Relaxed surfaces of ScSb5O14 (P21)

Miller indices refer to the conventional cell with roughly a = 17.5 Å, b = 4.8 Å, c = 5.5 Å, beta = 91.5°. A slab's termination, or an adsorbate's site, needn't be the most stable one. Unless it was free, the lattice is the bulk crystal's, which may come from another functional.

A (100) slab with H2O added as an adsorbate (2 H, 57 O, 20 Sb and 4 Sc atoms), relaxed in r2SCAN with the first 24 atoms held:
83
Lattice="4.801 5.5101 0 -4.801 5.5101 0 0 0 31.2989" pbc="T T F"
O 1.486 2.04 6.123
O -3.865 4.793 6.131
O 0.936 4.793 6.131
O 1.487 7.55 6.122
Sb 0.123 3.177 6.932
Sb -2.5 5.937 6.925
Sb 2.301 5.936 6.925
Sb 0.123 8.687 6.931
O -0.87 1.464 6.991
O -1.505 4.221 6.999
O 3.295 4.221 6.998
O -0.87 6.974 6.988
O 0.843 3.244 8.714
O -3.218 6.034 8.706
O 1.583 6.033 8.706
O 0.843 8.754 8.714
O -1.514 2.38 9.922
O -0.847 5.138 9.896
O 3.954 5.138 9.896
O -1.514 7.89 9.922
Sb -0.018 3.504 10.396
Sb -2.339 6.23 10.387
Sb 2.462 6.23 10.387
Sb -0.018 9.014 10.396
O -3.295 4.602 11.179
O 1.506 4.602 11.179
O 0.937 1.84 11.279
O 0.937 7.351 11.277
O -1.559 6.223 12.312
O 3.242 6.222 12.312
O -0.753 3.411 12.354
O -0.753 8.921 12.353
Sb -0.035 1.727 13.074
Sc -2.447 4.505 13.089
Sc 2.354 4.504 13.089
Sb -0.034 7.238 13.069
O -4.026 5.635 13.795
O 0.774 5.635 13.79
O 1.432 2.778 13.939
O 1.428 8.289 13.936
O -0.971 1.672 14.864
O -0.968 7.182 14.863
O -1.627 4.325 15.004
O 3.177 4.325 15.005
Sb 2.372 2.723 15.729
Sc -0.046 5.452 15.703
Sb 2.363 8.235 15.728
Sc -0.042 10.958 15.713
O -3.151 6.549 16.444
O 1.652 6.541 16.437
O 0.844 3.736 16.485
O 0.842 9.245 16.497
O -1.46 2.604 17.516
O -1.465 8.122 17.528
O 3.908 5.348 17.625
O -0.891 5.355 17.615
Sb 0.063 3.724 18.405
Sb 2.379 6.449 18.387
Sb -2.416 6.454 18.394
Sb 0.059 9.241 18.445
O 0.891 2.068 18.88
O -3.237 4.82 18.901
O 1.552 4.817 18.906
O 0.882 7.567 18.862
O -0.825 3.921 20.083
O -1.545 6.727 20.072
O 3.256 6.705 20.061
O -0.797 9.443 20.141
O 1.514 8.464 21.688
O 1.522 2.999 21.833
O 0.874 5.744 21.809
O -3.91 5.771 21.756
Sb -2.282 6.795 21.841
Sb 2.511 6.788 21.824
Sb -0.116 4.027 21.863
Sb -0.054 9.557 21.933
O -0.945 2.423 22.677
O -1.488 5.171 22.655
O 3.335 5.215 22.67
O -0.944 7.927 22.696
O 0.405 9.583 24.172
H -0.088 8.76 24.346
H -0.214 10.301 24.393

A (100) slab with H2O added as an adsorbate (2 H, 57 O, 20 Sb and 4 Sc atoms), relaxed in r2SCAN with the first 24 atoms held:
83
Lattice="4.801 5.5101 0 -4.801 5.5101 0 0 0 31.2989" pbc="T T F"
O 1.486 2.04 6.123
O -3.865 4.793 6.131
O 0.936 4.793 6.131
O 1.487 7.55 6.122
Sb 0.123 3.177 6.932
Sb -2.5 5.937 6.925
Sb 2.301 5.936 6.925
Sb 0.123 8.687 6.931
O -0.87 1.464 6.991
O -1.505 4.221 6.999
O 3.295 4.221 6.998
O -0.87 6.974 6.988
O 0.843 3.244 8.714
O -3.218 6.034 8.706
O 1.583 6.033 8.706
O 0.843 8.754 8.714
O -1.514 2.38 9.922
O -0.847 5.138 9.896
O 3.954 5.138 9.896
O -1.514 7.89 9.922
Sb -0.018 3.504 10.396
Sb -2.339 6.23 10.387
Sb 2.462 6.23 10.387
Sb -0.018 9.014 10.396
O -3.295 4.603 11.18
O 1.506 4.603 11.181
O 0.937 1.84 11.277
O 0.937 7.351 11.276
O -1.559 6.222 12.312
O 3.242 6.222 12.313
O -0.753 3.411 12.354
O -0.753 8.921 12.353
Sb -0.033 1.727 13.071
Sc -2.446 4.503 13.09
Sc 2.354 4.506 13.094
Sb -0.034 7.237 13.069
O -4.026 5.636 13.794
O 0.773 5.635 13.794
O 1.43 2.778 13.938
O 1.434 8.284 13.931
O -0.971 1.671 14.862
O -0.968 7.184 14.861
O -1.63 4.324 15.01
O 3.174 4.324 15.01
Sb 2.367 2.718 15.73
Sc -0.052 5.46 15.71
Sc 4.757 5.461 15.71
Sb 2.363 8.229 15.726
O -3.147 6.548 16.449
O 0.844 3.743 16.487
O 1.644 6.549 16.45
O 0.825 9.235 16.471
O -1.467 2.611 17.519
O -1.465 8.122 17.529
O -0.884 5.371 17.624
O 3.901 5.36 17.623
Sb 0.063 3.732 18.399
Sb -2.413 6.461 18.43
Sb 2.383 6.457 18.408
Sb 0.063 9.237 18.398
O 0.868 2.061 18.857
O -3.231 4.802 18.854
O 1.547 4.827 18.922
O 0.895 7.585 18.892
O -0.848 3.937 20.068
O -1.572 6.718 20.122
O 3.25 6.722 20.094
O -0.817 9.416 20.081
O 1.523 3.039 21.627
O -3.89 5.681 21.578
Sb -0.082 4.087 21.815
O 0.926 5.78 21.847
Sb -0.08 9.523 21.844
Sb -2.338 6.803 21.914
Sb 2.567 6.794 21.883
O 1.574 8.495 21.902
O -1.45 5.183 22.646
O -0.823 2.425 22.697
O 3.41 5.208 22.712
O -0.954 7.974 22.683
H 0.542 1.718 23.586
O -3.347 6.961 23.895
H 1.841 2.218 24.337

A (100) slab with NH3 added as an adsorbate (3 H, 1 N, 56 O, 20 Sb and 4 Sc atoms), relaxed in r2SCAN with the first 24 atoms held:
84
Lattice="4.801 5.5101 0 -4.801 5.5101 0 0 0 31.2989" pbc="T T F"
O 1.486 2.04 6.123
O -3.865 4.793 6.131
O 0.936 4.793 6.131
O 1.487 7.55 6.122
Sb 0.123 3.177 6.932
Sb -2.5 5.937 6.925
Sb 2.301 5.936 6.925
Sb 0.123 8.687 6.931
O -0.87 1.464 6.991
O -1.505 4.221 6.999
O 3.295 4.221 6.998
O -0.87 6.974 6.988
O 0.843 3.244 8.714
O -3.218 6.034 8.706
O 1.583 6.033 8.706
O 0.843 8.754 8.714
O -1.514 2.38 9.922
O -0.847 5.138 9.896
O 3.954 5.138 9.896
O -1.514 7.89 9.922
Sb -0.018 3.504 10.396
Sb -2.339 6.23 10.387
Sb 2.462 6.23 10.387
Sb -0.018 9.014 10.396
O -3.295 4.602 11.179
O 1.506 4.603 11.184
O 0.938 1.84 11.276
O 0.936 7.35 11.276
O -1.56 6.222 12.311
O 3.243 6.222 12.313
O -0.753 3.411 12.353
O -0.753 8.921 12.354
Sb -0.031 1.727 13.069
Sc -2.445 4.503 13.086
Sc 2.354 4.505 13.101
Sb -0.034 7.236 13.069
O -4.024 5.635 13.791
O 0.77 5.635 13.8
O 1.428 2.777 13.942
O 1.437 8.283 13.926
O -0.969 1.669 14.86
O -0.97 7.185 14.862
O -1.632 4.326 15.01
O 3.175 4.32 15.017
Sb 2.364 2.715 15.739
Sc -0.066 5.467 15.717
Sb 2.366 8.227 15.716
Sc -0.029 10.973 15.709
O 1.643 6.547 16.441
O 0.842 3.752 16.49
O -3.146 6.551 16.464
O 0.822 9.223 16.458
O -1.468 2.611 17.509
O -1.463 8.119 17.543
O -0.879 5.385 17.648
O 3.901 5.355 17.609
Sb 0.06 3.735 18.397
Sb 2.385 6.45 18.382
Sb 0.071 9.231 18.378
Sb -2.407 6.471 18.486
O -3.222 4.794 18.829
O 0.858 2.065 18.856
O 1.544 4.831 18.929
O 0.904 7.579 18.889
O -0.866 3.928 20.068
O 3.285 6.722 20.058
O -0.82 9.398 20.052
O -1.615 6.719 20.207
O -3.857 5.625 21.51
O 1.498 3.076 21.59
O 0.893 5.847 21.739
Sb -0.054 4.159 21.781
Sb 2.55 6.776 21.816
Sb -0.057 9.517 21.799
O 1.638 8.494 21.867
Sb -2.374 6.826 22.037
O -0.829 2.428 22.731
O -1.407 5.165 22.697
O 3.396 5.231 22.654
O -0.91 8.022 22.677
H -0.025 1.936 23.184
N -3.384 6.987 23.836
H -3.359 6.096 24.322
H -2.899 7.663 24.419

A (100) slab with NH3 added as an adsorbate (3 H, 1 N, 56 O, 20 Sb and 4 Sc atoms), relaxed in r2SCAN with the first 24 atoms held:
84
Lattice="4.801 5.5101 0 -4.801 5.5101 0 0 0 31.2989" pbc="T T F"
O 1.486 2.04 6.123
O -3.865 4.793 6.131
O 0.936 4.793 6.131
O 1.487 7.55 6.122
Sb 0.123 3.177 6.932
Sb -2.5 5.937 6.925
Sb 2.301 5.936 6.925
Sb 0.123 8.687 6.931
O -0.87 1.464 6.991
O -1.505 4.221 6.999
O 3.295 4.221 6.998
O -0.87 6.974 6.988
O 0.843 3.244 8.714
O -3.218 6.034 8.706
O 1.583 6.033 8.706
O 0.843 8.754 8.714
O -1.514 2.38 9.922
O -0.847 5.138 9.896
O 3.954 5.138 9.896
O -1.514 7.89 9.922
Sb -0.018 3.504 10.396
Sb -2.339 6.23 10.387
Sb 2.462 6.23 10.387
Sb -0.018 9.014 10.396
O -3.295 4.602 11.178
O 1.506 4.601 11.179
O 0.937 1.84 11.277
O 0.938 7.35 11.279
O -1.559 6.221 12.312
O 3.242 6.222 12.312
O -0.753 3.41 12.353
O -0.752 8.92 12.354
Sb -0.034 1.726 13.069
Sc -2.447 4.502 13.088
Sc 2.354 4.502 13.088
Sb -0.035 7.236 13.075
O -4.028 5.633 13.789
O 0.775 5.633 13.795
O 1.429 2.776 13.935
O 1.431 8.286 13.94
O -0.968 1.669 14.863
O -0.97 7.18 14.864
O -1.624 4.322 15.004
O 3.175 4.322 15.004
Sb 2.363 2.723 15.728
Sc -0.042 5.442 15.713
Sb 2.372 8.231 15.729
Sc -0.045 10.959 15.703
O -3.143 6.534 16.43
O 1.647 6.548 16.444
O 0.841 3.729 16.496
O 0.847 9.246 16.491
O -1.466 2.608 17.528
O -1.457 8.109 17.517
O -0.893 5.34 17.624
O 3.91 5.35 17.615
Sb -2.421 6.442 18.379
Sb 2.385 6.452 18.39
Sb 0.062 9.233 18.409
Sb 0.06 3.726 18.454
O 0.878 2.044 18.843
O -3.254 4.819 18.917
O 1.57 4.813 18.891
O 0.895 7.579 18.889
O -0.795 3.931 20.148
O -1.538 6.694 20.051
O 3.268 6.725 20.064
O -0.83 9.43 20.09
O 1.5 2.915 21.591
O 0.899 5.79 21.684
O -3.951 5.74 21.85
Sb -2.296 6.77 21.805
Sb 2.512 6.826 21.821
O 1.498 8.521 21.855
Sb -0.138 9.539 21.872
Sb -0.046 4.044 21.951
O -0.95 2.42 22.691
O -1.458 5.223 22.66
O 3.274 5.174 22.684
O -0.998 7.959 22.713
H 1.831 4.337 23.795
N 0.836 4.156 23.983
H 0.701 3.285 24.481
H 0.413 4.924 24.492

A (100) slab with NH3 added as an adsorbate (3 H, 1 N, 56 O, 20 Sb and 4 Sc atoms), relaxed in r2SCAN with the first 24 atoms held:
84
Lattice="4.801 5.5101 0 -4.801 5.5101 0 0 0 31.2989" pbc="T T F"
O 1.486 2.04 6.123
O -3.865 4.793 6.131
O 0.936 4.793 6.131
O 1.487 7.55 6.122
Sb 0.123 3.177 6.932
Sb -2.5 5.937 6.925
Sb 2.301 5.936 6.925
Sb 0.123 8.687 6.931
O -0.87 1.464 6.991
O -1.505 4.221 6.999
O 3.295 4.221 6.998
O -0.87 6.974 6.988
O 0.843 3.244 8.714
O -3.218 6.034 8.706
O 1.583 6.033 8.706
O 0.843 8.754 8.714
O -1.514 2.38 9.922
O -0.847 5.138 9.896
O 3.954 5.138 9.896
O -1.514 7.89 9.922
Sb -0.018 3.504 10.396
Sb -2.339 6.23 10.387
Sb 2.462 6.23 10.387
Sb -0.018 9.014 10.396
O -3.295 4.602 11.179
O 1.506 4.602 11.181
O 0.937 1.84 11.277
O 0.937 7.35 11.276
O -1.56 6.222 12.312
O 3.242 6.222 12.312
O -0.754 3.411 12.353
O -0.753 8.92 12.354
Sb -0.034 1.727 13.069
Sc -2.447 4.503 13.089
Sc 2.354 4.504 13.095
Sb -0.034 7.236 13.07
O -4.027 5.635 13.792
O 0.772 5.635 13.796
O 1.428 2.777 13.939
O 1.434 8.284 13.931
O -0.971 1.67 14.861
O -0.972 7.183 14.861
O -1.631 4.324 15.009
O 3.173 4.322 15.011
Sb 2.364 2.717 15.733
Sc -0.057 5.461 15.713
Sb 2.365 8.228 15.723
Sc -0.04 10.972 15.709
O 1.642 6.549 16.447
O 0.842 3.744 16.489
O -3.151 6.55 16.457
O 0.826 9.234 16.467
O -1.467 2.61 17.518
O -1.466 8.118 17.53
O -0.887 5.372 17.631
O 3.9 5.358 17.615
Sb 0.061 3.733 18.403
Sb -2.414 6.461 18.446
Sb 2.382 6.454 18.4
Sb 0.063 9.234 18.387
O 0.872 2.068 18.869
O -3.235 4.8 18.854
O 1.544 4.829 18.92
O 0.894 7.583 18.888
O -0.845 3.935 20.075
O -1.58 6.713 20.144
O 3.255 6.713 20.083
O -0.834 9.413 20.06
O -3.875 5.665 21.58
O 1.525 3.037 21.688
Sb -0.088 4.069 21.828
O 0.928 5.766 21.849
Sb -0.081 9.52 21.813
Sb -2.334 6.804 21.947
Sb 2.562 6.789 21.868
O 1.575 8.496 21.867
O -0.852 2.42 22.693
O -1.43 5.178 22.685
O 3.424 5.209 22.708
O -0.922 7.977 22.672
H 0.588 1.575 23.801
N -3.218 6.901 23.98
H -3.081 6.023 24.467
H -2.789 7.662 24.494

A (100) slab (56 O, 20 Sb and 4 Sc atoms), relaxed in r2SCAN with the first 24 atoms held:
80
Lattice="4.801 5.5101 0 -4.801 5.5101 0 0 0 31.2989" pbc="T T F"
O 1.486 2.04 6.123
O -3.865 4.793 6.131
O 0.936 4.793 6.131
O 1.487 7.55 6.122
Sb 0.123 3.177 6.932
Sb -2.5 5.937 6.925
Sb 2.301 5.936 6.925
Sb 0.123 8.687 6.931
O -0.87 1.464 6.991
O -1.505 4.221 6.999
O 3.295 4.221 6.998
O -0.87 6.974 6.988
O 0.843 3.244 8.714
O -3.218 6.034 8.706
O 1.583 6.033 8.706
O 0.843 8.754 8.714
O -1.514 2.38 9.922
O -0.847 5.138 9.896
O 3.954 5.138 9.896
O -1.514 7.89 9.922
Sb -0.018 3.504 10.396
Sb -2.339 6.23 10.387
Sb 2.462 6.23 10.387
Sb -0.018 9.014 10.396
O -3.295 4.602 11.18
O 1.506 4.602 11.18
O 0.937 1.84 11.277
O 0.937 7.351 11.278
O -1.56 6.222 12.312
O 3.242 6.221 12.312
O -0.753 3.41 12.354
O -0.753 8.92 12.354
Sb -0.034 1.726 13.071
Sc -2.448 4.503 13.09
Sc 2.353 4.503 13.09
Sb -0.034 7.237 13.071
O -4.028 5.634 13.793
O 0.774 5.634 13.793
O 1.43 2.776 13.937
O 1.43 8.286 13.937
O -0.971 1.671 14.862
O -0.971 7.181 14.862
O -1.627 4.323 15.006
O 3.174 4.323 15.006
Sb 2.366 2.721 15.728
Sc -0.048 5.454 15.709
Sb 2.366 8.231 15.729
Sc -0.047 10.964 15.71
O -3.154 6.547 16.445
O 1.647 6.547 16.445
O 0.84 3.735 16.486
O 0.84 9.245 16.487
O -1.464 2.607 17.522
O -1.464 8.117 17.522
O -0.895 5.356 17.62
O 3.906 5.355 17.62
Sb 0.061 3.727 18.412
Sb -2.419 6.453 18.403
Sb 2.382 6.453 18.404
Sb 0.061 9.237 18.413
O 0.885 2.066 18.875
O -3.247 4.818 18.902
O 1.554 4.818 18.902
O 0.885 7.576 18.876
O -0.818 3.924 20.093
O -1.56 6.714 20.085
O 3.242 6.714 20.085
O -0.818 9.434 20.093
O 1.529 2.984 21.809
O -3.908 5.737 21.802
O 0.893 5.737 21.801
O 1.529 8.494 21.81
Sb -0.101 4.022 21.874
Sb -2.279 6.781 21.868
Sb 2.522 6.781 21.868
Sb -0.101 9.532 21.875
O -0.915 2.408 22.677
O -1.466 5.165 22.668
O 3.334 5.165 22.668
O -0.915 7.918 22.677
